Relaxed surfaces of TaC2Hf2N (P4/nmm)

Miller indices refer to the conventional cell with roughly a = 3.2 Å, c = 13.7 Å. A slab's termination, or an adsorbate's site, needn't be the most stable one. Unless it was free, the lattice is the bulk crystal's, which may come from another functional.

A (001) slab (4 C, 4 Hf, 2 N and 2 Ta atoms), relaxed in r2SCAN:
12
Lattice="3.2105 0 0 0 3.2105 0 0 0 26.4033" pbc="T T F"
N 2.408 2.408 7.492
Hf 0.803 0.803 7.641
C 0.803 0.803 9.789
Hf 2.408 2.408 9.867
Ta 0.803 0.803 12.075
C 2.408 2.408 12.115
C 0.803 0.803 14.288
Ta 2.408 2.408 14.328
Hf 0.803 0.803 16.536
C 2.408 2.408 16.614
Hf 2.408 2.408 18.763
N 0.803 0.803 18.911

A (110) slab (20 C, 20 Hf, 10 N and 10 Ta atoms), relaxed in r2SCAN:
60
Lattice="4.5403 0 0 0 13.6316 0 0 0 24.0806" pbc="T T F"
C 0 3.403 7.412
C 2.27 10.229 7.412
C 2.27 1.085 7.506
Hf 2.27 3.326 7.535
N 2.27 5.728 7.517
N 0 7.904 7.517
Hf 0 10.306 7.535
C 0 12.546 7.506
Hf 0 5.633 7.594
Hf 2.27 7.998 7.594
Ta 0 1.074 7.702
Ta 2.27 12.557 7.702
C 2.27 3.38 9.73
N 0 5.7 9.746
N 2.27 7.932 9.746
C 0 10.252 9.73
C 0 1.088 9.791
Ta 2.27 1.161 9.824
Hf 0 3.364 9.787
Hf 2.27 5.612 9.783
Hf 0 8.019 9.783
Hf 2.27 10.267 9.787
Ta 0 12.471 9.824
C 2.27 12.543 9.791
Ta 0 1.126 12.04
C 2.27 1.086 12.04
C 0 3.394 12.04
Hf 2.27 3.37 12.04
Hf 0 5.625 12.04
N 2.27 5.721 12.04
N 0 7.91 12.04
Hf 2.27 8.006 12.04
C 2.27 10.237 12.04
Hf 0 10.261 12.04
C 0 12.546 12.04
Ta 2.27 12.505 12.04
C 0 1.088 14.29
Ta 2.27 1.161 14.257
Hf 0 3.364 14.294
Hf 2.27 5.612 14.298
N 0 5.7 14.335
N 2.27 7.932 14.335
Hf 0 8.019 14.298
Hf 2.27 10.267 14.294
Ta 0 12.471 14.257
C 2.27 12.543 14.29
C 2.27 3.38 14.351
C 0 10.252 14.351
Ta 0 1.074 16.378
Ta 2.27 12.557 16.378
Hf 2.27 3.326 16.546
Hf 0 5.633 16.486
Hf 2.27 7.998 16.486
Hf 0 10.306 16.546
C 2.27 1.085 16.574
N 2.27 5.728 16.564
N 0 7.904 16.564
C 0 12.546 16.574
C 0 3.403 16.668
C 2.27 10.229 16.668
